Relaxed point defects in B12SiC2 (Cm)

Each is one defect in a periodic cell, named by the atoms that it adds and removes. Nearby atoms may have rearranged, and its site needn't be the most stable one. Unless it was free, the lattice is the bulk crystal's, which may come from another functional.

C in place of one B atom (B95C17Si8, charge -4, atomic moments summing to 0.5 μB), loosely relaxed in r2SCAN:
120
Lattice="-8.8927 -5.6982 -0.0002 8.8927 -5.6982 0.0002 -5.7198 0 9.4186" pbc="T T T"
B -4.466 -8.516 0.001
B -8.856 -5.715 0.004
B -0.01 -5.717 0.012
B 0.799 -9.881 0.541
B 0.896 -7.241 0.569
B -3.55 -7.024 0.609
B 5.411 -7.008 0.566
B -3.492 -4.311 0.569
B 5.354 -4.33 0.589
B 0.911 -4.204 0.583
B 0.851 -1.537 0.654
B -6.368 -4.336 0.942
B 3.96 -7.575 1.425
B -4.916 -3.68 1.388
B -0.523 -10.492 1.489
B -5.017 -7.602 1.501
B 2.471 -6.677 1.517
B -0.539 -6.635 1.474
B -0.532 -4.795 1.47
B 2.452 -4.74 1.529
B -1.959 -3.816 1.541
B 3.896 -3.76 1.461
B -0.554 -0.915 1.525
B -1.971 -9.511 1.563
B -1.994 -7.573 1.557
B -6.462 -6.626 1.635
B -1.958 -1.86 1.568
B -7.723 -4.285 2.272
B -3.457 -4.307 2.34
B -3.474 -1.343 2.34
B -3.497 -10.008 2.361
B -7.968 -7.218 2.389
B 0.961 -7.227 2.357
B -3.51 -7.046 2.385
B 0.95 -4.247 2.363
B -4.359 -8.544 2.845
B 0.1 -5.733 2.846
B -4.346 -2.813 2.802
B -8.805 -5.727 2.88
B 1.859 -5.729 2.922
B -2.594 -2.836 2.935
B -2.594 -8.54 2.952
C -7.16 -5.793 2.954
C 0.875 -8.626 3.21
C -3.647 -5.666 3.238
C 5.283 -5.684 3.239
C 0.819 -2.891 3.257
B -0.478 -8.872 3.783
B 3.958 -5.728 3.825
B -4.992 -5.383 3.817
B -0.542 -2.723 3.764
C -6.387 -5.735 4.34
C -1.815 -8.55 4.391
C 2.615 -5.728 4.393
C -1.856 -2.831 4.403
Si -5.293 -8.538 4.536
Si -0.846 -5.716 4.544
Si -9.719 -5.635 4.523
Si -5.279 -2.991 4.49
B -2.851 -11.379 4.711
B -2.874 -5.688 4.702
B -7.304 -2.885 4.697
B 1.571 -2.872 4.706
B -1.977 -9.867 5.324
B -1.945 -7.221 5.301
B -6.432 -7.051 5.272
B 2.511 -7.088 5.286
B -6.498 -4.405 5.305
B 2.496 -4.369 5.294
B -1.953 -4.184 5.301
B -1.952 -1.49 5.297
B -3.398 -0.938 6.135
B -3.418 -10.461 6.173
B -7.877 -7.638 6.151
B -4.867 -7.574 6.239
B 1.041 -7.625 6.157
B -9.311 -6.664 6.225
B -3.411 -6.627 6.162
B -3.413 -4.785 6.17
B -0.43 -4.728 6.25
B -7.883 -3.763 6.195
B 1.026 -3.783 6.167
B -4.844 -1.929 6.211
B -4.86 -9.506 6.254
B -0.425 -6.686 6.263
B -9.331 -4.709 6.272
B -4.866 -3.858 6.264
B -10.787 -7.181 7.046
B -6.385 -7.075 7.048
B -6.338 -1.389 7.048
B -6.365 -10.028 7.064
B -1.964 -7.22 7.109
B -6.378 -4.342 7.072
B -10.822 -4.2 7.096
B -1.943 -4.198 7.093
B -7.24 -8.551 7.532
B -11.693 -5.703 7.505
B -2.785 -5.705 7.542
B -7.205 -2.839 7.54
B -5.476 -8.526 7.639
B -9.929 -5.698 7.635
B -1.029 -5.697 7.643
B -5.442 -2.863 7.654
C 2.428 -5.719 7.94
C -2.062 -8.57 8.025
C -6.506 -5.714 7.961
C -2.062 -2.82 7.964
B -7.847 -5.687 8.514
B 1.107 -5.733 8.533
B -3.359 -2.438 8.635
B -3.29 -8.963 8.938
C -4.792 -8.552 9.069
C -9.17 -5.684 9.113
C -0.241 -5.655 9.092
C -4.723 -2.862 9.138
Si -12.545 -5.874 9.191
Si -3.71 -5.714 9.23
Si -8.148 -8.531 9.259
Si -8.066 -2.807 9.251
B -1.168 -8.486 9.368

C in place of one B atom (B251C43Si21, charge +1), loosely relaxed in r2SCAN:
315
Lattice="-0.313 0 -14.128 -10.4792 -8.5473 -4.7096 -10.4792 8.5473 -4.7096" pbc="T T T"
B -18.824 -0.965 -21.993
B -18.823 0.965 -21.993
B -16.737 -2.851 -20.716
C -21.163 0.001 -20.729
B -16.737 2.851 -20.716
B -14.978 -2.849 -20.614
B -19.431 0 -20.599
B -14.978 2.849 -20.614
C -16.004 0.001 -20.297
B -12.89 -2.846 -19.738
B -17.327 0.001 -19.711
B -12.89 2.848 -19.738
C -14.224 -2.85 -19.153
C -18.687 0 -19.159
C -14.224 2.849 -19.153
Si -13.206 -5.701 -19.011
Si -17.645 -2.855 -19.01
Si -13.205 -0.001 -19.01
Si -17.645 2.854 -19.009
Si -13.206 5.7 -19.012
B -15.235 -0.001 -18.833
B -9.882 -4.358 -18.252
B -14.327 -4.194 -18.255
B -14.329 -1.505 -18.252
B -18.769 -1.35 -18.252
B -9.883 -1.348 -18.254
B -18.769 1.349 -18.252
B -9.883 1.347 -18.254
B -14.328 1.505 -18.252
B -14.327 4.194 -18.255
B -9.882 4.358 -18.252
B -9.892 -7.05 -18.241
B -9.892 7.049 -18.241
B -11.346 -7.628 -17.36
B -11.337 -3.773 -17.382
B -11.335 -1.932 -17.382
B -15.78 -0.922 -17.38
B -15.779 0.921 -17.38
B -11.336 1.93 -17.382
B -11.336 3.772 -17.382
B -11.347 7.627 -17.36
B -12.787 -6.67 -17.283
B -12.779 -4.727 -17.298
B -8.333 -3.823 -17.295
B -17.222 -1.878 -17.298
B -8.331 -1.882 -17.299
B -12.779 -0.972 -17.296
B -12.778 0.971 -17.296
B -17.222 1.878 -17.298
B -8.332 1.882 -17.299
B -8.332 3.823 -17.294
B -12.78 4.727 -17.298
B -12.786 6.67 -17.283
B -9.847 -7.063 -16.466
B -9.843 -4.332 -16.482
B -14.29 -4.217 -16.483
B -14.286 -1.479 -16.478
B -18.728 -1.371 -16.479
B -9.84 -1.372 -16.481
B -18.729 1.371 -16.479
B -9.84 1.372 -16.481
B -14.286 1.479 -16.478
B -14.29 4.217 -16.483
B -9.843 4.332 -16.482
B -9.846 7.063 -16.467
B -10.705 -2.853 -16.005
B -15.151 0 -16.004
B -6.258 0 -16.014
B -10.705 2.852 -16.005
B -13.4 -5.69 -15.907
B -8.945 -2.851 -15.904
B -13.392 0 -15.904
B -4.501 0 -15.912
B -8.945 2.852 -15.904
B -13.4 5.69 -15.907
C -9.975 -5.715 -15.582
C -14.414 -2.849 -15.593
C -5.519 -2.846 -15.596
C -18.853 0.001 -15.596
C -9.968 0.001 -15.595
C -14.414 2.85 -15.593
C -5.519 2.847 -15.596
C -9.975 5.716 -15.582
B -11.314 -5.667 -15.021
B -15.749 -2.847 -15.023
B -6.856 -2.845 -15.03
B -20.186 0.001 -15.027
B -11.304 0.001 -15.026
B -2.436 0.001 -15.045
B -15.749 2.848 -15.023
B -6.856 2.846 -15.03
B -11.314 5.668 -15.021
C -12.647 -5.68 -14.45
C -8.19 -2.85 -14.444
C -17.085 -2.847 -14.443
C -12.638 0 -14.443
C -3.756 -0.001 -14.442
C -17.085 2.847 -14.443
C -8.19 2.85 -14.444
C -12.647 5.679 -14.45
Si -11.622 -2.843 -14.3
Si -16.068 0 -14.298
Si -7.175 -0.001 -14.307
Si -11.622 2.843 -14.3
B -9.195 -5.697 -14.126
B -13.652 -2.846 -14.128
B -4.755 -2.847 -14.134
B -18.096 -0.001 -14.128
B -9.204 -0.001 -14.132
B -0.316 -0.001 -14.113
B -13.652 2.845 -14.128
B -4.755 2.846 -14.134
B -9.195 5.696 -14.126
B -12.75 -4.343 -13.541
B -8.295 -4.192 -13.544
B -17.192 -1.504 -13.541
B -8.297 -1.504 -13.546
B -12.746 -1.342 -13.541
B -3.854 -1.344 -13.546
B -12.746 1.342 -13.541
B -3.854 1.344 -13.546
B -17.191 1.504 -13.542
B -8.297 1.504 -13.546
B -8.295 4.192 -13.544
B -12.75 4.343 -13.541
B -9.738 -6.615 -12.676
B -9.748 -4.776 -12.673
B -14.199 -3.767 -12.672
B -5.303 -3.771 -12.677
B -14.197 -1.927 -12.67
B -5.306 -1.931 -12.677
B -18.645 -0.921 -12.672
B -9.75 -0.921 -12.674
B -18.644 0.92 -12.672
B -9.749 0.92 -12.674
B -14.198 1.926 -12.67
B -5.307 1.929 -12.677
B -14.198 3.766 -12.672
B -5.302 3.77 -12.677
B -9.749 4.775 -12.674
B -9.736 6.614 -12.676
B -11.167 -7.577 -12.627
B -6.744 -4.728 -12.587
B -11.194 -3.818 -12.588
B -11.193 -1.877 -12.585
B -15.642 -0.97 -12.583
B -6.748 -0.971 -12.591
B -15.642 0.971 -12.583
B -6.747 0.97 -12.591
B -11.193 1.877 -12.585
B -11.194 3.818 -12.588
B -6.744 4.727 -12.587
B -11.168 7.577 -12.627
B -12.702 -4.327 -11.772
B -8.254 -4.219 -11.771
B -17.151 -1.48 -11.768
B -8.255 -1.479 -11.773
B -12.702 -1.37 -11.768
B -3.819 -1.372 -11.774
B -12.702 1.37 -11.768
B -3.819 1.372 -11.774
B -17.152 1.48 -11.768
B -8.255 1.479 -11.773
B -8.254 4.219 -11.771
B -12.702 4.327 -11.772
B -9.117 -5.698 -11.297
B -4.677 -2.852 -11.302
B -13.566 -2.849 -11.296
B -18.014 0 -11.296
B -9.119 0 -11.3
B -13.566 2.849 -11.296
B -4.678 2.852 -11.302
B -9.117 5.698 -11.297
B -7.358 -5.698 -11.196
B -11.806 -2.85 -11.194
B -16.255 0 -11.192
B -7.361 0 -11.2
B -11.806 2.85 -11.194
B -7.358 5.699 -11.195
C -12.818 -5.709 -10.898
C -17.28 -2.852 -10.882
C -8.382 -2.849 -10.885
C -12.83 0.001 -10.882
C -3.944 0.001 -10.896
C -8.382 2.85 -10.885
C -17.28 2.853 -10.882
C -12.818 5.71 -10.898
B -9.717 -2.846 -10.317
B -14.165 0.001 -10.313
B -5.283 0.001 -10.328
B -9.717 2.848 -10.317
C -11.051 -2.851 -9.733
C -15.502 0 -9.731
C -6.61 0 -9.736
C -11.051 2.85 -9.733
Si -10.031 -5.7 -9.591
Si -5.591 -2.852 -9.597
Si -14.485 -2.846 -9.592
Si -18.929 0 -9.592
Si -10.035 0 -9.593
Si -1.119 -0.001 -9.644
Si -14.485 2.846 -9.592
Si -5.591 2.851 -9.597
Si -10.032 5.699 -9.591
B -3.155 -0.001 -9.461
B -12.061 -5.703 -9.425
B -16.516 -2.849 -9.418
B -7.619 -2.85 -9.421
B -12.064 -0.001 -9.42
B -16.516 2.848 -9.418
B -7.619 2.849 -9.422
B -12.061 5.702 -9.426
B -2.244 -1.51 -8.872
B -2.244 1.509 -8.872
B -11.156 -7.207 -8.839
B -15.604 -4.353 -8.835
B -6.711 -4.355 -8.835
B -11.156 -4.195 -8.835
B -11.157 -1.505 -8.834
B -15.609 -1.343 -8.832
B -6.71 -1.345 -8.838
B -15.609 1.342 -8.831
B -6.71 1.344 -8.837
B -11.157 1.505 -8.834
B -11.156 4.195 -8.835
B -15.604 4.353 -8.835
B -6.711 4.355 -8.835
B -11.156 7.206 -8.84
B -12.608 -6.623 -7.967
B -12.61 -4.78 -7.968
B -8.162 -3.77 -7.963
B -17.06 -1.929 -7.956
B -8.16 -1.928 -7.964
B -12.61 -0.921 -7.963
B -3.699 -0.921 -7.991
B -12.609 0.92 -7.963
B -3.698 0.919 -7.991
B -17.061 1.929 -7.955
B -8.161 1.927 -7.964
B -8.161 3.769 -7.963
B -12.611 4.778 -7.968
B -12.608 6.622 -7.967
B -9.607 -6.673 -7.878
B -9.604 -4.729 -7.873
B -14.054 -3.819 -7.879
B -5.158 -3.821 -7.882
B -14.055 -1.877 -7.877
B -5.15 -1.877 -7.888
B -9.605 -0.97 -7.878
B -9.605 0.97 -7.878
B -14.055 1.877 -7.877
B -5.151 1.877 -7.888
B -14.054 3.819 -7.879
B -5.158 3.82 -7.881
B -9.604 4.729 -7.874
B -9.607 6.673 -7.878
B -11.115 -7.179 -7.061
B -15.561 -4.329 -7.063
B -6.666 -4.325 -7.063
B -11.115 -4.221 -7.061
B -11.113 -1.479 -7.062
B -2.202 -1.477 -7.09
B -15.563 -1.37 -7.057
B -6.661 -1.369 -7.066
B -15.563 1.371 -7.058
B -6.662 1.369 -7.066
B -11.114 1.479 -7.062
B -2.203 1.477 -7.09
B -11.115 4.221 -7.062
B -15.561 4.329 -7.062
B -6.666 4.325 -7.063
B -11.115 7.179 -7.061
B -11.98 -5.7 -6.592
B -7.526 -2.847 -6.59
B -11.977 0 -6.588
B -3.068 0 -6.617
B -7.526 2.847 -6.59
B -11.98 5.7 -6.592
B -10.222 -5.703 -6.486
B -5.765 -2.847 -6.491
B -10.218 0 -6.486
B -1.309 0 -6.516
B -5.766 2.848 -6.491
B -10.222 5.704 -6.486
C -11.241 -2.85 -6.175
C -6.792 0.001 -6.179
C -11.241 2.851 -6.175
B -8.137 -5.693 -5.609
B -3.676 -2.845 -5.618
B -8.129 0.001 -5.613
B -3.676 2.846 -5.618
B -8.137 5.694 -5.609
C -9.472 -5.714 -5.014
C -5.01 -2.853 -5.029
C -9.462 0 -5.023
C -0.568 0 -5.041
C -5.01 2.853 -5.029
C -9.472 5.713 -5.015
Si -8.446 -2.852 -4.885
Si -3.992 -0.001 -4.901
Si -8.446 2.851 -4.885
B -10.477 -2.854 -4.713
B -6.025 -0.001 -4.719
B -10.477 2.853 -4.712
B -5.118 -1.505 -4.133
B -5.117 1.505 -4.133
B -6.577 -4.777 -3.253
B -6.573 -0.923 -3.261
B -6.572 0.922 -3.261
B -6.578 4.776 -3.253
B -3.57 -0.969 -3.176
B -3.57 0.969 -3.176
B -5.079 -1.478 -2.359
B -5.078 1.478 -2.359
C -0.769 0 -1.447

One B vacancy (B251C42Si21, charge +1), loosely relaxed in r2SCAN:
314
Lattice="-0.313 0 -14.128 -10.4792 -8.5473 -4.7096 -10.4792 8.5473 -4.7096" pbc="T T T"
B -21.262 -0.001 -23.535
B -18.806 -0.975 -21.968
B -18.806 0.976 -21.968
B -16.716 -2.828 -20.7
B -21.179 0 -20.692
B -16.716 2.827 -20.699
B -14.968 -2.86 -20.608
B -19.407 0.001 -20.574
B -14.967 2.86 -20.608
C -15.751 -0.001 -20.357
B -12.874 -2.854 -19.735
B -12.874 2.855 -19.735
C -14.211 -2.851 -19.157
C -14.211 2.85 -19.157
C -18.917 0 -19.074
Si -13.205 -5.7 -19.006
Si -17.672 -2.803 -19.031
Si -13.215 0 -19.027
Si -17.672 2.804 -19.031
Si -13.206 5.7 -19.007
B -15.27 0 -18.868
B -9.883 -4.356 -18.252
B -14.325 -4.193 -18.251
B -18.8 -1.319 -18.252
B -9.881 -1.345 -18.252
B -18.799 1.319 -18.252
B -9.88 1.345 -18.252
B -14.325 4.194 -18.251
B -9.883 4.357 -18.251
B -9.883 -7.043 -18.241
B -14.333 -1.525 -18.246
B -14.332 1.525 -18.246
B -9.882 7.043 -18.241
B -11.33 -7.621 -17.37
B -11.338 -3.772 -17.383
B -11.336 -1.929 -17.39
B -15.786 -0.932 -17.403
B -15.785 0.931 -17.403
B -11.337 1.928 -17.389
B -11.337 3.77 -17.383
B -11.331 7.62 -17.37
B -12.782 -6.667 -17.289
B -12.781 -4.726 -17.292
B -8.334 -3.832 -17.29
B -8.331 -1.881 -17.293
B -17.241 -1.846 -17.296
B -12.796 -0.981 -17.305
B -12.795 0.981 -17.304
B -17.241 1.846 -17.296
B -8.331 1.882 -17.293
B -8.333 3.832 -17.29
B -12.782 4.726 -17.293
B -12.781 6.667 -17.289
B -9.842 -7.057 -16.474
B -9.847 -4.327 -16.479
B -14.291 -4.217 -16.478
B -14.294 -1.481 -16.48
B -18.74 -1.366 -16.458
B -9.843 -1.371 -16.479
B -18.74 1.366 -16.458
B -9.843 1.372 -16.479
B -14.294 1.482 -16.48
B -14.291 4.217 -16.478
B -9.847 4.327 -16.479
B -9.842 7.058 -16.473
B -10.71 -2.848 -16.009
B -15.167 0 -16.027
B -6.259 0 -16.004
B -10.709 2.848 -16.009
B -13.4 -5.695 -15.902
B -8.947 -2.852 -15.904
B -13.402 0 -15.915
B -4.501 0 -15.902
B -8.947 2.852 -15.904
B -13.4 5.696 -15.902
C -9.982 -5.694 -15.587
C -5.522 -2.853 -15.592
C -14.42 -2.846 -15.591
C -18.875 0.001 -15.579
C -9.969 0.001 -15.595
C -14.42 2.848 -15.591
C -5.522 2.854 -15.592
C -9.981 5.695 -15.587
B -11.321 -5.695 -15.025
B -15.752 -2.851 -15.016
B -6.858 -2.851 -15.025
B -20.212 0.001 -15.012
B -11.302 0.001 -15.024
B -2.416 0.001 -15.022
B -15.752 2.853 -15.016
B -6.858 2.852 -15.025
B -11.321 5.697 -15.025
C -12.645 -0.001 -14.455
C -12.652 -5.699 -14.438
C -8.193 -2.858 -14.441
C -17.09 -2.846 -14.443
C -3.75 0 -14.439
C -17.09 2.845 -14.443
C -8.193 2.858 -14.441
C -12.652 5.698 -14.438
Si -11.624 -2.85 -14.304
Si -16.077 -0.001 -14.31
Si -7.176 0 -14.303
Si -11.624 2.849 -14.304
B -9.213 -5.688 -14.135
B -4.758 -2.853 -14.13
B -13.653 -2.848 -14.128
B -18.103 -0.001 -14.118
B -9.205 -0.001 -14.131
B -13.653 2.847 -14.129
B -4.758 2.852 -14.13
B -9.214 5.687 -14.135
B -12.748 -4.353 -13.542
B -8.299 -4.206 -13.549
B -17.194 -1.504 -13.539
B -8.297 -1.508 -13.545
B -12.745 -1.344 -13.547
B -3.853 -1.346 -13.542
B -12.745 1.344 -13.547
B -3.853 1.347 -13.542
B -17.194 1.504 -13.539
B -8.297 1.507 -13.545
B -8.299 4.206 -13.549
B -12.748 4.353 -13.542
B -9.769 -6.623 -12.668
B -9.75 -4.779 -12.677
B -14.199 -3.769 -12.671
B -5.305 -3.786 -12.681
B -14.196 -1.927 -12.673
B -5.308 -1.935 -12.675
B -18.645 -0.921 -12.661
B -9.75 -0.922 -12.674
B -18.643 0.919 -12.661
B -9.749 0.921 -12.674
B -14.197 1.926 -12.673
B -5.309 1.934 -12.674
B -14.197 3.767 -12.671
B -5.304 3.785 -12.681
B -9.752 4.778 -12.677
B -9.767 6.621 -12.667
B -11.208 -7.578 -12.58
B -6.75 -4.761 -12.605
B -11.197 -3.823 -12.589
B -11.192 -1.879 -12.59
B -15.64 -0.97 -12.592
B -6.747 -0.971 -12.589
B -15.639 0.97 -12.591
B -6.747 0.971 -12.589
B -11.193 1.879 -12.59
B -11.196 3.822 -12.589
B -6.751 4.762 -12.605
B -11.209 7.578 -12.58
B -12.704 -4.328 -11.768
B -8.255 -4.23 -11.777
B -17.147 -1.477 -11.767
B -8.255 -1.48 -11.773
B -12.698 -1.37 -11.773
B -3.816 -1.372 -11.769
B -12.698 1.37 -11.773
B -3.816 1.373 -11.769
B -17.146 1.478 -11.767
B -8.255 1.481 -11.773
B -8.255 4.23 -11.777
B -12.704 4.328 -11.768
B -9.121 -5.704 -11.293
B -4.682 -2.856 -11.299
B -13.563 -2.846 -11.299
B -18.006 0 -11.283
B -9.118 0 -11.3
B -13.563 2.846 -11.299
B -4.682 2.856 -11.299
B -9.121 5.704 -11.294
B -7.368 -5.708 -11.192
B -11.804 -2.849 -11.196
B -16.247 0.001 -11.199
B -7.36 0 -11.195
B -11.804 2.849 -11.196
B -7.369 5.708 -11.192
C -12.834 -5.697 -10.878
C -8.374 -2.859 -10.891
C -17.272 -2.844 -10.876
C -12.817 0 -10.886
C -3.946 0.001 -10.882
C -17.272 2.846 -10.876
C -8.375 2.86 -10.891
C -12.835 5.697 -10.878
B -9.71 -2.853 -10.319
B -14.153 0 -10.325
B -5.281 0.001 -10.314
B -9.71 2.854 -10.319
C -11.045 -2.85 -9.736
C -15.487 0 -9.74
C -6.613 0 -9.728
C -11.045 2.85 -9.736
Si -10.037 -5.703 -9.588
Si -5.591 -2.854 -9.591
Si -14.482 -2.847 -9.595
Si -18.911 0 -9.562
Si -10.026 0 -9.593
Si -1.166 -0.001 -9.588
Si -14.481 2.846 -9.595
Si -5.591 2.853 -9.591
Si -10.038 5.702 -9.588
B -12.067 -5.698 -9.415
B -7.619 -2.856 -9.419
B -16.504 -2.838 -9.415
B -12.054 -0.001 -9.424
B -3.187 -0.001 -9.415
B -16.504 2.836 -9.415
B -7.619 2.855 -9.418
B -12.067 5.697 -9.415
B -11.163 -7.204 -8.826
B -6.713 -4.357 -8.831
B -15.604 -4.345 -8.827
B -11.155 -4.193 -8.833
B -11.147 -1.506 -8.837
B -2.278 -1.508 -8.827
B -15.597 -1.341 -8.845
B -6.713 -1.347 -8.832
B -15.597 1.341 -8.844
B -6.714 1.347 -8.832
B -11.148 1.505 -8.837
B -2.278 1.507 -8.827
B -11.155 4.193 -8.833
B -15.605 4.344 -8.827
B -6.713 4.357 -8.831
B -11.163 7.204 -8.826
B -12.612 -6.618 -7.956
B -12.605 -4.775 -7.959
B -8.164 -3.775 -7.96
B -8.163 -1.933 -7.962
B -12.596 -0.923 -7.969
B -3.728 -0.922 -7.957
B -12.595 0.921 -7.969
B -3.726 0.921 -7.957
B -8.164 1.932 -7.962
B -8.163 3.774 -7.96
B -12.607 4.774 -7.959
B -12.611 6.617 -7.956
B -9.607 -6.671 -7.871
B -9.604 -4.731 -7.875
B -14.05 -3.817 -7.874
B -5.162 -3.824 -7.876
B -17.041 -1.898 -7.949
B -14.038 -1.871 -7.881
B -5.163 -1.883 -7.874
B -9.6 -0.97 -7.879
B -9.6 0.97 -7.878
B -17.042 1.897 -7.949
B -14.038 1.872 -7.881
B -5.164 1.883 -7.874
B -14.05 3.817 -7.873
B -5.162 3.824 -7.876
B -9.605 4.731 -7.875
B -9.607 6.672 -7.871
B -11.116 -7.176 -7.052
B -15.556 -4.323 -7.056
B -6.669 -4.332 -7.058
B -11.11 -4.22 -7.06
B -11.104 -1.479 -7.062
B -2.233 -1.479 -7.053
B -6.669 -1.374 -7.058
B -15.539 -1.349 -7.056
B -15.538 1.349 -7.055
B -6.669 1.374 -7.058
B -11.105 1.479 -7.062
B -2.233 1.479 -7.053
B -11.11 4.221 -7.06
B -15.556 4.323 -7.056
B -6.669 4.332 -7.057
B -11.116 7.177 -7.052
B -11.977 -5.695 -6.583
B -7.533 -2.853 -6.586
B -11.969 0 -6.592
B -3.097 0 -6.584
B -7.534 2.853 -6.586
B -11.978 5.696 -6.583
B -10.218 -5.7 -6.481
B -5.774 -2.855 -6.483
B -10.211 0 -6.486
B -1.339 0 -6.478
B -5.774 2.855 -6.483
B -10.218 5.701 -6.481
C -11.23 -2.848 -6.177
C -6.792 0.001 -6.175
C -11.229 2.849 -6.177
B -8.131 -5.699 -5.607
B -3.693 -2.85 -5.602
B -8.126 0.001 -5.607
B -3.692 2.852 -5.602
B -8.132 5.701 -5.607
C -9.464 -5.703 -5.018
C -5.027 -2.858 -5.015
C -9.46 0 -5.023
C -0.587 0 -5.016
C -5.026 2.857 -5.015
C -9.464 5.703 -5.018
Si -8.444 -2.853 -4.878
Si -4.005 -0.001 -4.878
Si -8.444 2.853 -4.878
B -10.473 -2.852 -4.712
B -6.033 -0.001 -4.709
B -10.473 2.851 -4.711
B -5.125 -1.506 -4.121
B -5.125 1.506 -4.121
B -6.577 0.92 -3.25
B -6.573 -4.803 -3.235
B -3.574 -0.971 -3.164
B -6.578 -0.922 -3.25
B -3.573 0.971 -3.164
B -6.575 4.801 -3.236
B -5.082 -1.479 -2.349
B -5.082 1.48 -2.349
C -0.76 0.001 -1.449
